Relaxed structures from a DFT study of Ti substituting for Si at the (114)[1-10] symmetric tilt grain boundary in C11b WSi2

They can include metastable forms and reference structures, such as a clean host or a free molecule. Learned potentials proposed many of the starting structures, and made any amorphous part.

A periodic cell (Si95TiW48), relaxed in r2SCAN with the first 24 atoms held:
144
Lattice="6.8128 -5.9878 0 6.8128 5.9878 0 0 0 24.0096" pbc="T T T"
Si 7.663 -3.423 0.211
Si 5.392 2.565 0.211
Si 9.934 2.565 0.211
W 2.41 -1.005 0.593
W 6.952 -1.005 0.593
W 11.494 -1.005 0.593
Si 2.732 1.498 1.086
Si 7.274 1.498 1.086
Si 11.815 1.498 1.086
Si 4.811 -1.777 1.706
Si 9.353 -1.777 1.706
Si 7.082 4.211 1.706
Si 1.899 0.114 22.129
Si 6.441 0.114 22.129
Si 10.982 0.114 22.129
Si 6.487 -2.533 22.416
Si 4.215 3.455 22.416
Si 8.757 3.455 22.416
W 6.388 -5.093 22.952
W 4.117 0.895 22.952
W 8.659 0.895 22.952
Si 4.546 -1.522 23.356
Si 9.088 -1.522 23.356
Si 6.817 4.466 23.356
W 7.204 -5.241 2.111
W 4.933 0.747 2.113
W 9.475 0.746 2.112
Si 7.105 -2.685 2.593
Si 4.833 3.303 2.594
Si 9.376 3.303 2.594
Si 2.618 -0.101 3.075
Si 7.158 -0.102 3.073
Si 11.701 -0.102 3.073
W 4.868 -3.527 3.566
W 9.411 -3.527 3.568
W 7.139 2.461 3.567
Si 4.882 -0.942 4.101
Si 9.424 -0.943 4.099
Si 7.153 5.045 4.098
Si 7.143 -4.381 4.545
Si 4.872 1.609 4.548
Si 9.414 1.609 4.546
W 2.612 -1.811 5.057
W 7.154 -1.814 5.054
W 4.882 4.175 5.058
Si 7.146 0.749 5.558
Si 11.689 0.749 5.559
Si 2.606 0.752 5.565
Si 4.877 -2.666 6.037
Si 9.421 -2.664 6.04
Si 7.149 3.322 6.037
W 0.338 -0.093 6.523
W 4.878 -0.089 6.534
W 9.418 -0.092 6.526
Si 7.147 -3.517 7.043
Si 4.876 2.484 7.058
Si 9.421 2.48 7.052
Si 2.605 -0.931 7.535
Si 7.147 -0.942 7.532
Si 11.686 -0.932 7.538
W 2.612 1.622 8.04
W 7.147 1.615 8.018
W 11.691 1.61 8.019
Si 4.869 -1.787 8.515
Si 9.405 -1.786 8.513
Si 7.138 4.208 8.507
Si 7.168 -5.242 8.968
Si 4.894 0.756 8.976
Si 9.433 0.757 8.971
W 7.105 -2.682 9.466
W 4.842 3.339 9.492
W 9.392 3.333 9.48
Si 7.183 -0.157 10.084
Si 2.647 -0.12 10.106
Si 11.708 -0.137 10.134
Si 4.844 -3.489 10.406
Si 7.122 2.519 10.399
Si 9.389 -3.439 10.47
W 7.256 5.062 10.934
W 4.978 -0.929 10.961
W 9.471 -0.886 10.952
Si 4.583 1.524 11.339
Si 9.069 1.548 11.341
Si 6.773 -4.552 11.354
Si 3.704 -2.591 12.246
Si 5.97 3.433 12.239
Ti 7.936 -2.541 12.268
W 2.226 0.921 12.56
W 6.741 1.026 12.563
W 11.127 0.973 12.639
Si 10.837 -1.563 13.074
Si 1.809 -1.539 13.096
Si 6.189 -1.33 13.202
Si 6.5 -4.211 13.661
Si 4.308 1.781 13.706
Si 8.836 1.784 13.726
W 6.425 5.245 14.113
W 4.08 -0.75 14.165
W 8.75 -0.711 14.16
Si 4.246 -3.314 14.613
Si 8.85 -3.308 14.568
Si 6.534 2.689 14.596
Si 1.879 0.111 15.075
Si 6.491 0.138 15.116
Si 11.031 0.096 15.09
W 6.487 -2.452 15.547
W 4.235 3.518 15.586
W 8.754 3.534 15.588
Si 6.47 -5.037 16.096
Si 4.19 0.936 16.115
Si 8.758 0.95 16.12
Si 4.208 -1.617 16.578
Si 8.759 -1.611 16.555
Si 6.49 4.381 16.555
W 8.735 -4.169 17.049
W 6.47 1.811 17.071
W 11.021 1.811 17.075
Si 1.933 -0.75 17.572
Si 6.475 -0.76 17.573
Si 11.021 -0.755 17.576
Si 6.477 -3.323 18.043
Si 4.204 2.658 18.052
Si 8.746 2.659 18.056
W 4.201 0.086 18.541
W 8.746 0.084 18.543
W 13.287 0.089 18.537
Si 4.2 -2.491 19.072
Si 8.743 -2.488 19.066
Si 6.471 3.502 19.068
Si 1.931 0.926 19.546
Si 6.476 0.924 19.55
Si 11.018 0.924 19.552
W 1.927 -1.626 20.036
W 6.469 -1.627 20.033
W 11.01 -1.628 20.035
Si 6.484 -4.22 20.523
Si 4.213 1.766 20.525
Si 8.755 1.766 20.526
Si 4.181 -0.765 20.985
Si 8.722 -0.765 20.985
Si 6.453 5.224 20.983
W 4.236 -3.346 21.504
W 8.777 -3.345 21.5
W 6.505 2.642 21.503

A periodic cell (Si95TiW48), relaxed in r2SCAN with the first 24 atoms held:
144
Lattice="6.8128 -5.9878 0 6.8128 5.9878 0 0 0 24.0096" pbc="T T T"
Si 7.663 -3.423 0.211
Si 5.392 2.565 0.211
Si 9.934 2.565 0.211
W 2.41 -1.005 0.593
W 6.952 -1.005 0.593
W 11.494 -1.005 0.593
Si 2.732 1.498 1.086
Si 7.274 1.498 1.086
Si 11.815 1.498 1.086
Si 4.811 -1.777 1.706
Si 9.353 -1.777 1.706
Si 7.082 4.211 1.706
Si 1.899 0.114 22.129
Si 6.441 0.114 22.129
Si 10.982 0.114 22.129
Si 6.487 -2.533 22.416
Si 4.215 3.455 22.416
Si 8.757 3.455 22.416
W 6.388 -5.093 22.952
W 4.117 0.895 22.952
W 8.659 0.895 22.952
Si 4.546 -1.522 23.356
Si 9.088 -1.522 23.356
Si 6.817 4.466 23.356
W 7.187 -5.232 2.111
W 4.916 0.755 2.11
W 9.458 0.755 2.113
Si 7.09 -2.674 2.594
Si 4.819 3.314 2.593
Si 9.361 3.314 2.593
Si 2.595 -0.087 3.072
Si 7.138 -0.087 3.073
Si 11.68 -0.087 3.073
W 4.844 -3.51 3.57
W 9.385 -3.509 3.568
W 7.116 2.479 3.569
Si 4.85 -0.921 4.095
Si 9.392 -0.92 4.1
Si 7.121 5.067 4.099
Si 7.11 -4.355 4.547
Si 4.84 1.632 4.543
Si 9.382 1.632 4.547
W 2.575 -1.786 5.056
W 7.115 -1.783 5.059
W 4.845 4.203 5.054
Si 2.562 0.782 5.555
Si 7.105 0.783 5.56
Si 11.648 0.779 5.56
Si 4.832 -2.631 6.035
Si 9.374 -2.629 6.035
Si 7.105 3.359 6.038
W 0.29 -0.054 6.53
W 4.828 -0.056 6.519
W 9.37 -0.056 6.534
Si 7.088 -3.464 7.059
Si 4.824 2.527 7.051
Si 9.367 2.516 7.055
Si 2.545 -0.895 7.523
Si 7.092 -0.889 7.533
Si 11.635 -0.89 7.532
W 2.528 1.664 8.014
W 7.095 1.663 8.018
W 11.631 1.66 8.026
Si 4.799 -1.725 8.507
Si 9.348 -1.733 8.523
Si 7.079 4.261 8.525
Si 4.816 0.826 8.947
Si 7.074 -5.178 8.982
Si 9.364 0.801 8.977
W 7.059 -2.588 9.513
W 4.791 3.391 9.459
W 9.335 3.367 9.5
Si 2.499 -0.071 10.045
Si 7.044 -0.087 10.1
Si 11.624 -0.093 10.106
Si 4.844 -3.44 10.392
Si 9.359 -3.428 10.397
Si 7.075 2.574 10.405
W 4.741 -0.778 10.883
W 9.373 -0.865 10.974
W 7.112 5.156 10.966
Si 4.587 1.636 11.329
Si 6.937 -4.343 11.396
Si 9.056 1.539 11.355
Si 3.554 -2.555 12.121
Si 6.067 3.396 12.341
Si 8.467 -2.651 12.411
W 2.333 0.928 12.528
W 6.735 0.961 12.553
W 11.315 1.034 12.555
Ti 6.098 -2.039 12.734
Si 10.959 -1.49 13.043
Si 1.808 -1.505 13.122
Si 4.389 1.741 13.713
Si 8.876 1.718 13.727
Si 6.712 -4.319 13.778
W 4.197 -0.766 14.108
W 8.774 -0.798 14.137
W 6.459 5.202 14.164
Si 4.33 -3.307 14.583
Si 6.59 2.614 14.629
Si 8.894 -3.361 14.659
Si 6.512 -0.029 14.981
Si 1.99 0.055 15.092
Si 11.046 0.07 15.083
W 6.563 -2.528 15.615
W 4.282 3.483 15.592
W 8.816 3.485 15.573
Si 6.51 -5.093 16.139
Si 4.276 0.9 16.113
Si 8.78 0.893 16.11
Si 4.266 -1.651 16.57
Si 8.804 -1.649 16.572
Si 6.533 4.333 16.579
W 8.797 -4.226 17.08
W 6.521 1.767 17.065
W 11.05 1.781 17.06
Si 1.976 -0.79 17.578
Si 6.518 -0.785 17.559
Si 11.056 -0.785 17.576
Si 6.514 -3.355 18.051
Si 4.245 2.63 18.052
Si 8.782 2.627 18.051
W 4.239 0.059 18.539
W 8.78 0.058 18.542
W 13.319 0.055 18.549
Si 4.23 -2.511 19.067
Si 8.772 -2.513 19.072
Si 6.5 3.47 19.069
Si 6.504 0.9 19.55
Si 11.043 0.905 19.548
Si 1.96 0.9 19.556
W 1.949 -1.647 20.034
W 6.491 -1.646 20.037
W 11.034 -1.646 20.035
Si 6.502 -4.236 20.527
Si 4.233 1.751 20.525
Si 8.773 1.751 20.526
Si 4.197 -0.779 20.985
Si 8.738 -0.777 20.985
Si 6.466 5.209 20.988
W 4.247 -3.355 21.501
W 8.79 -3.356 21.503
W 6.518 2.632 21.502

A periodic cell (Si95TiW48), relaxed in r2SCAN with the first 24 atoms held:
144
Lattice="6.8128 -5.9878 0 6.8128 5.9878 0 0 0 24.0096" pbc="T T T"
Si 7.663 -3.423 0.211
Si 5.392 2.565 0.211
Si 9.934 2.565 0.211
W 2.41 -1.005 0.593
W 6.952 -1.005 0.593
W 11.494 -1.005 0.593
Si 2.732 1.498 1.086
Si 7.274 1.498 1.086
Si 11.815 1.498 1.086
Si 4.811 -1.777 1.706
Si 9.353 -1.777 1.706
Si 7.082 4.211 1.706
Si 1.899 0.114 22.129
Si 6.441 0.114 22.129
Si 10.982 0.114 22.129
Si 6.487 -2.533 22.416
Si 4.215 3.455 22.416
Si 8.757 3.455 22.416
W 6.388 -5.093 22.952
W 4.117 0.895 22.952
W 8.659 0.895 22.952
Si 4.546 -1.522 23.356
Si 9.088 -1.522 23.356
Si 6.817 4.466 23.356
W 7.213 -5.238 2.11
W 4.942 0.75 2.11
W 9.484 0.749 2.11
Si 7.11 -2.681 2.592
Si 4.841 3.307 2.593
Si 9.383 3.306 2.591
Si 2.628 -0.098 3.07
Si 7.169 -0.099 3.072
Si 11.711 -0.098 3.072
W 4.879 -3.523 3.563
W 9.421 -3.523 3.562
W 7.151 2.465 3.564
Si 4.895 -0.937 4.096
Si 9.438 -0.937 4.097
Si 7.167 5.051 4.095
Si 7.157 -4.373 4.543
Si 4.886 1.615 4.543
Si 9.428 1.612 4.543
W 2.626 -1.808 5.051
W 7.171 -1.805 5.051
W 4.902 4.185 5.055
Si 2.627 0.757 5.551
Si 7.167 0.755 5.558
Si 11.707 0.76 5.559
Si 4.898 -2.659 6.037
Si 9.443 -2.654 6.031
Si 7.17 3.328 6.033
W 0.359 -0.082 6.526
W 4.897 -0.081 6.518
W 9.443 -0.085 6.525
Si 7.168 -3.5 7.042
Si 4.906 2.492 7.048
Si 9.447 2.481 7.042
Si 2.629 -0.933 7.522
Si 7.175 -0.923 7.534
Si 11.713 -0.913 7.549
W 2.645 1.626 8.007
W 7.171 1.624 8.021
W 11.72 1.629 8.013
Si 4.895 -1.754 8.503
Si 9.441 -1.771 8.509
Si 7.141 4.21 8.494
Si 7.237 -5.234 8.963
Si 9.479 0.749 8.974
Si 4.919 0.767 8.971
W 7.16 -2.62 9.464
W 4.863 3.349 9.486
W 9.402 3.321 9.463
Si 2.664 -0.107 10.092
Si 7.188 -0.119 10.135
Si 11.766 -0.122 10.21
Si 9.36 -3.494 10.401
Si 4.78 -3.415 10.365
Si 7.138 2.516 10.399
W 9.533 -0.923 10.948
W 7.318 5.01 10.923
W 4.95 -0.881 10.957
Si 4.533 1.539 11.325
Si 9.025 1.484 11.335
Ti 6.687 -4.483 11.359
Si 3.673 -2.564 12.244
Si 8.246 -2.593 12.218
Si 5.966 3.43 12.207
W 2.149 0.954 12.584
W 6.601 1.014 12.637
W 11.027 1.004 12.702
Si 1.803 -1.515 13.122
Si 6.351 -1.515 13.103
Si 10.893 -1.507 13.11
Si 4.271 1.777 13.699
Si 8.76 1.758 13.721
Si 6.441 -4.19 13.758
W 4.149 -0.752 14.126
W 8.666 -0.774 14.116
W 6.41 5.253 14.093
Si 4.191 -3.313 14.641
Si 8.771 -3.327 14.609
Si 6.489 2.69 14.611
Si 1.913 0.096 15.086
Si 6.454 0.097 15.094
Si 10.99 0.096 15.108
W 6.463 -2.474 15.594
W 4.192 3.516 15.58
W 8.726 3.523 15.593
Si 6.455 -5.049 16.114
Si 4.184 0.936 16.11
Si 8.721 0.935 16.113
Si 4.189 -1.618 16.568
Si 8.733 -1.621 16.559
Si 6.46 4.373 16.556
W 8.726 -4.188 17.074
W 6.454 1.803 17.077
W 10.991 1.798 17.092
Si 1.916 -0.761 17.576
Si 6.459 -0.761 17.579
Si 10.999 -0.765 17.579
Si 6.458 -3.337 18.06
Si 4.189 2.651 18.055
Si 8.727 2.652 18.058
W 4.188 0.079 18.543
W 8.73 0.076 18.542
W 13.271 0.078 18.542
Si 4.187 -2.493 19.074
Si 8.731 -2.494 19.071
Si 6.459 3.495 19.07
Si 1.921 0.918 19.553
Si 6.464 0.92 19.552
Si 11.005 0.918 19.557
W 1.916 -1.631 20.039
W 6.46 -1.632 20.039
W 11.001 -1.633 20.038
Si 6.476 -4.225 20.527
Si 4.205 1.762 20.526
Si 8.746 1.762 20.526
Si 4.174 -0.769 20.987
Si 8.716 -0.77 20.987
Si 6.445 5.218 20.986
W 4.23 -3.349 21.508
W 8.772 -3.348 21.506
W 6.5 2.639 21.506

A periodic cell (Si95TiW48), relaxed in r2SCAN with the first 24 atoms held:
144
Lattice="6.8128 -5.9878 0 6.8128 5.9878 0 0 0 24.0096" pbc="T T T"
Si 7.663 -3.423 0.211
Si 5.392 2.565 0.211
Si 9.934 2.565 0.211
W 2.41 -1.005 0.593
W 6.952 -1.005 0.593
W 11.494 -1.005 0.593
Si 2.732 1.498 1.086
Si 7.274 1.498 1.086
Si 11.815 1.498 1.086
Si 4.811 -1.777 1.706
Si 9.353 -1.777 1.706
Si 7.082 4.211 1.706
Si 1.899 0.114 22.129
Si 6.441 0.114 22.129
Si 10.982 0.114 22.129
Si 6.487 -2.533 22.416
Si 4.215 3.455 22.416
Si 8.757 3.455 22.416
W 6.388 -5.093 22.952
W 4.117 0.895 22.952
W 8.659 0.895 22.952
Si 4.546 -1.522 23.356
Si 9.088 -1.522 23.356
Si 6.817 4.466 23.356
W 7.206 -5.239 2.112
W 4.935 0.748 2.112
W 9.476 0.748 2.112
Si 7.106 -2.683 2.594
Si 4.835 3.305 2.591
Si 9.377 3.304 2.592
Si 2.619 -0.101 3.071
Si 7.161 -0.1 3.073
Si 11.703 -0.099 3.072
W 4.871 -3.523 3.567
W 9.413 -3.524 3.565
W 7.141 2.463 3.567
Si 4.884 -0.94 4.099
Si 9.427 -0.938 4.098
Si 7.156 5.049 4.097
Si 7.145 -4.374 4.545
Si 4.876 1.612 4.544
Si 9.416 1.612 4.546
W 2.615 -1.809 5.056
W 7.156 -1.806 5.06
W 4.886 4.18 5.053
Si 2.609 0.753 5.551
Si 7.15 0.755 5.561
Si 11.693 0.756 5.559
Si 4.881 -2.658 6.039
Si 9.424 -2.659 6.032
Si 7.152 3.327 6.035
W 0.342 -0.086 6.522
W 4.882 -0.088 6.53
W 9.422 -0.084 6.525
Si 4.884 2.487 7.046
Si 7.154 -3.501 7.054
Si 9.423 2.485 7.056
Si 2.608 -0.932 7.528
Si 7.148 -0.928 7.541
Si 11.694 -0.922 7.526
W 2.609 1.622 8.004
W 7.152 1.621 8.025
W 11.701 1.63 8.024
Si 4.869 -1.772 8.526
Si 9.42 -1.768 8.502
Si 7.145 4.215 8.503
Si 7.164 -5.224 8.966
Si 4.893 0.762 8.964
Si 9.438 0.764 8.973
W 7.122 -2.65 9.518
W 4.859 3.348 9.465
W 9.392 3.334 9.493
Si 2.615 -0.128 10.064
Si 7.16 -0.121 10.121
Si 11.719 -0.122 10.1
Si 4.87 -3.466 10.413
Si 9.448 -3.477 10.368
Si 7.13 2.531 10.413
W 9.501 -0.891 10.925
W 7.208 5.073 10.919
W 4.916 -0.883 10.964
Si 4.602 1.558 11.31
Si 6.823 -4.511 11.36
Si 9.076 1.513 11.352
Si 8.19 -2.6 12.12
Si 3.671 -2.599 12.22
Si 5.986 3.433 12.254
W 2.298 0.943 12.462
W 6.687 1.011 12.597
W 11.238 0.974 12.593
Si 1.783 -1.51 13.066
Si 6.364 -1.492 13.097
Si 10.846 -1.549 13.076
Si 6.548 -4.231 13.724
Si 4.367 1.744 13.684
Si 8.82 1.79 13.711
W 4.145 -0.778 14.108
W 8.694 -0.716 14.1
W 6.371 5.202 14.131
Ti 8.895 -3.313 14.506
Si 4.259 -3.32 14.599
Si 6.542 2.67 14.612
Si 1.893 0.068 15.04
Si 6.457 0.093 15.093
Si 11.003 0.101 15.095
W 6.468 -2.455 15.584
W 4.264 3.53 15.622
W 8.763 3.521 15.578
Si 6.48 -5.049 16.106
Si 4.163 0.945 16.091
Si 8.742 0.931 16.114
Si 8.748 -1.638 16.545
Si 4.212 -1.622 16.559
Si 6.49 4.371 16.569
W 8.73 -4.192 17.097
W 6.468 1.798 17.072
W 11.008 1.805 17.073
Si 1.933 -0.763 17.568
Si 6.472 -0.759 17.572
Si 11.015 -0.755 17.583
Si 6.471 -3.331 18.057
Si 4.203 2.657 18.064
Si 8.741 2.654 18.05
W 4.199 0.081 18.535
W 8.742 0.074 18.532
W 13.283 0.079 18.544
Si 4.197 -2.491 19.068
Si 8.741 -2.491 19.072
Si 6.468 3.495 19.071
Si 1.93 0.919 19.547
Si 6.472 0.92 19.551
Si 11.014 0.922 19.552
W 1.925 -1.632 20.036
W 6.466 -1.627 20.036
W 11.008 -1.628 20.043
Si 6.482 -4.223 20.526
Si 4.211 1.763 20.526
Si 8.753 1.763 20.524
Si 4.178 -0.767 20.983
Si 8.721 -0.767 20.986
Si 6.453 5.221 20.985
W 4.234 -3.346 21.504
W 8.776 -3.347 21.506
W 6.505 2.639 21.505

A periodic cell (Si95TiW48), relaxed in r2SCAN with the first 24 atoms held:
144
Lattice="6.8128 -5.9878 0 6.8128 5.9878 0 0 0 24.0096" pbc="T T T"
Si 7.663 -3.423 0.211
Si 5.392 2.565 0.211
Si 9.934 2.565 0.211
W 2.41 -1.005 0.593
W 6.952 -1.005 0.593
W 11.494 -1.005 0.593
Si 2.732 1.498 1.086
Si 7.274 1.498 1.086
Si 11.815 1.498 1.086
Si 4.811 -1.777 1.706
Si 9.353 -1.777 1.706
Si 7.082 4.211 1.706
Si 1.899 0.114 22.129
Si 6.441 0.114 22.129
Si 10.982 0.114 22.129
Si 6.487 -2.533 22.416
Si 4.215 3.455 22.416
Si 8.757 3.455 22.416
W 6.388 -5.093 22.952
W 4.117 0.895 22.952
W 8.659 0.895 22.952
Si 4.546 -1.522 23.356
Si 9.088 -1.522 23.356
Si 6.817 4.466 23.356
W 7.21 -5.241 2.106
W 4.939 0.748 2.106
W 9.482 0.748 2.108
Si 7.108 -2.684 2.586
Si 4.839 3.304 2.59
Si 9.38 3.303 2.59
Si 2.624 -0.105 3.064
Si 7.166 -0.099 3.068
Si 11.708 -0.101 3.069
W 4.875 -3.527 3.561
W 9.417 -3.528 3.553
W 7.149 2.462 3.562
Si 4.89 -0.939 4.093
Si 9.436 -0.94 4.093
Si 7.165 5.047 4.095
Si 7.152 -4.378 4.535
Si 4.883 1.612 4.539
Si 9.424 1.606 4.542
W 2.623 -1.817 5.048
W 7.163 -1.806 5.039
W 4.9 4.183 5.049
Si 2.619 0.744 5.534
Si 11.705 0.75 5.556
Si 7.162 0.753 5.555
Si 4.891 -2.664 6.028
Si 9.435 -2.657 6.018
Si 7.165 3.326 6.035
W 0.351 -0.091 6.524
W 4.895 -0.092 6.518
W 9.436 -0.1 6.527
Si 7.16 -3.502 7.013
Si 4.9 2.485 7.036
Si 9.436 2.475 7.048
Si 2.616 -0.944 7.525
Si 7.165 -0.922 7.519
Si 11.703 -0.937 7.539
W 2.641 1.601 7.913
W 7.175 1.619 8.019
W 11.714 1.612 8.019
Si 4.866 -1.778 8.498
Si 9.427 -1.812 8.537
Si 7.14 4.209 8.517
Si 7.217 -5.22 8.971
Si 9.467 0.733 8.967
Si 4.903 0.771 8.978
W 7.069 -2.637 9.425
W 4.865 3.329 9.478
W 9.391 3.32 9.479
Si 7.225 -0.112 10.111
Si 11.753 -0.13 10.125
Si 2.749 -0.235 10.183
Ti 9.18 -3.67 10.389
Si 4.844 -3.491 10.408
Si 7.132 2.518 10.412
W 5.053 -0.956 10.952
W 9.543 -0.926 10.951
W 7.279 5.081 10.953
Si 4.482 1.464 11.335
Si 9.061 1.48 11.339
Si 6.765 -4.481 11.382
Si 3.694 -2.558 12.219
Si 5.966 3.445 12.211
Si 8.303 -2.534 12.337
W 6.586 1.027 12.634
W 11.16 1.015 12.635
W 2.039 1.002 12.724
Si 1.812 -1.513 13.118
Si 6.375 -1.496 13.128
Si 10.902 -1.488 13.116
Si 6.519 -4.201 13.736
Si 4.244 1.769 13.73
Si 8.78 1.789 13.704
W 4.15 -0.753 14.124
W 8.692 -0.738 14.133
W 6.412 5.245 14.126
Si 4.225 -3.305 14.621
Si 6.492 2.691 14.618
Si 8.761 -3.312 14.664
Si 1.914 0.096 15.117
Si 6.459 0.106 15.102
Si 11.003 0.105 15.104
W 6.464 -2.458 15.603
W 4.196 3.526 15.593
W 8.739 3.522 15.591
Si 6.458 -5.045 16.126
Si 4.189 0.943 16.122
Si 8.73 0.951 16.118
Si 4.193 -1.612 16.567
Si 8.735 -1.608 16.575
Si 6.466 4.377 16.565
W 8.73 -4.184 17.099
W 6.458 1.808 17.084
W 11.001 1.807 17.083
Si 1.92 -0.759 17.585
Si 6.462 -0.755 17.584
Si 11.005 -0.756 17.581
Si 6.461 -3.331 18.066
Si 4.193 2.657 18.063
Si 8.733 2.657 18.061
W 4.191 0.082 18.549
W 8.733 0.084 18.548
W 13.275 0.082 18.548
Si 4.191 -2.489 19.075
Si 8.733 -2.489 19.079
Si 6.462 3.498 19.075
Si 1.925 0.921 19.561
Si 6.466 0.923 19.557
Si 11.008 0.923 19.556
W 1.919 -1.63 20.042
W 6.461 -1.628 20.042
W 11.004 -1.628 20.041
Si 6.477 -4.223 20.53
Si 4.207 1.765 20.529
Si 8.748 1.765 20.529
Si 4.176 -0.767 20.989
Si 8.717 -0.766 20.988
Si 6.446 5.221 20.989
W 4.231 -3.347 21.508
W 8.772 -3.347 21.51
W 6.501 2.641 21.509

A periodic cell (Si95TiW48), relaxed in r2SCAN with the first 24 atoms held:
144
Lattice="6.8128 -5.9878 0 6.8128 5.9878 0 0 0 24.0096" pbc="T T T"
Si 7.663 -3.423 0.211
Si 5.392 2.565 0.211
Si 9.934 2.565 0.211
W 2.41 -1.005 0.593
W 6.952 -1.005 0.593
W 11.494 -1.005 0.593
Si 2.732 1.498 1.086
Si 7.274 1.498 1.086
Si 11.815 1.498 1.086
Si 4.811 -1.777 1.706
Si 9.353 -1.777 1.706
Si 7.082 4.211 1.706
Si 1.899 0.114 22.129
Si 6.441 0.114 22.129
Si 10.982 0.114 22.129
Si 6.487 -2.533 22.416
Si 4.215 3.455 22.416
Si 8.757 3.455 22.416
W 6.388 -5.093 22.952
W 4.117 0.895 22.952
W 8.659 0.895 22.952
Si 4.546 -1.522 23.356
Si 9.088 -1.522 23.356
Si 6.817 4.466 23.356
W 7.203 -5.237 2.111
W 4.933 0.751 2.111
W 9.475 0.751 2.111
Si 7.104 -2.68 2.594
Si 4.833 3.308 2.592
Si 9.375 3.308 2.593
Si 2.616 -0.097 3.072
Si 7.158 -0.096 3.073
Si 11.7 -0.096 3.073
W 4.867 -3.52 3.567
W 9.409 -3.52 3.566
W 7.138 2.468 3.566
Si 4.879 -0.933 4.099
Si 9.421 -0.933 4.098
Si 7.15 5.054 4.097
Si 7.14 -4.369 4.545
Si 4.87 1.618 4.545
Si 9.411 1.618 4.546
W 2.609 -1.802 5.054
W 7.15 -1.801 5.056
W 4.879 4.187 5.053
Si 2.601 0.762 5.554
Si 7.143 0.762 5.559
Si 11.685 0.764 5.559
Si 4.873 -2.649 6.038
Si 9.415 -2.65 6.035
Si 7.144 3.337 6.036
W 0.333 -0.078 6.523
W 4.874 -0.077 6.529
W 9.416 -0.076 6.525
Si 7.143 -3.488 7.055
Si 4.873 2.497 7.051
Si 9.414 2.497 7.055
Si 2.599 -0.919 7.526
Si 7.139 -0.916 7.536
Si 11.683 -0.916 7.527
W 2.599 1.632 8.009
W 7.143 1.632 8.021
W 11.685 1.636 8.021
Si 4.862 -1.759 8.521
Si 9.407 -1.756 8.511
Si 7.132 4.229 8.509
Si 7.148 -5.207 8.966
Si 4.879 0.782 8.974
Si 9.423 0.773 8.969
W 7.113 -2.629 9.491
W 9.388 3.349 9.488
W 4.849 3.356 9.476
Si 2.599 -0.123 10.054
Si 7.142 -0.116 10.103
Si 11.693 -0.113 10.08
Si 4.875 -3.451 10.41
Si 9.422 -3.448 10.382
Si 7.139 2.535 10.399
W 9.474 -0.877 10.944
W 7.174 5.102 10.927
W 4.899 -0.867 10.964
Si 6.863 -4.443 11.354
Si 9.11 1.538 11.354
Si 4.586 1.579 11.353
Si 3.681 -2.596 12.232
Si 8.257 -2.591 12.211
Si 6.003 3.385 12.246
W 2.287 0.987 12.452
W 6.734 0.974 12.572
W 11.322 0.963 12.552
Si 1.779 -1.475 13.043
Si 10.883 -1.524 13.047
Si 6.362 -1.52 13.079
Si 6.645 -4.291 13.734
Si 4.29 1.741 13.742
Si 8.836 1.748 13.709
W 4.183 -0.78 14.09
W 8.694 -0.776 14.118
W 6.325 5.15 14.096
Si 4.29 -3.339 14.582
Si 8.84 -3.285 14.581
Si 6.537 2.63 14.597
Ti 1.826 0.132 15.015
Si 6.468 0.074 15.084
Si 10.985 0.085 15.073
W 6.497 -2.478 15.569
W 4.241 3.514 15.584
W 8.777 3.47 15.561
Si 6.425 -5.069 16.149
Si 4.185 0.913 16.116
Si 8.746 0.92 16.112
Si 4.208 -1.617 16.54
Si 8.761 -1.626 16.559
Si 6.514 4.371 16.551
W 8.746 -4.183 17.085
W 6.478 1.793 17.065
W 11.014 1.794 17.061
Si 1.947 -0.755 17.563
Si 6.482 -0.773 17.568
Si 11.019 -0.772 17.574
Si 6.474 -3.336 18.054
Si 4.219 2.65 18.051
Si 8.742 2.652 18.051
W 4.217 0.072 18.548
W 8.747 0.075 18.539
W 13.28 0.072 18.56
Si 4.202 -2.498 19.065
Si 8.746 -2.498 19.072
Si 6.474 3.489 19.068
Si 1.936 0.911 19.559
Si 6.479 0.914 19.55
Si 11.017 0.915 19.552
W 1.929 -1.634 20.031
W 6.471 -1.636 20.036
W 11.011 -1.637 20.037
Si 6.486 -4.227 20.527
Si 4.215 1.76 20.525
Si 8.757 1.76 20.524
Si 4.185 -0.772 20.986
Si 8.725 -0.771 20.984
Si 6.449 5.216 20.99
W 8.778 -3.351 21.507
W 4.234 -3.349 21.504
W 6.508 2.637 21.506
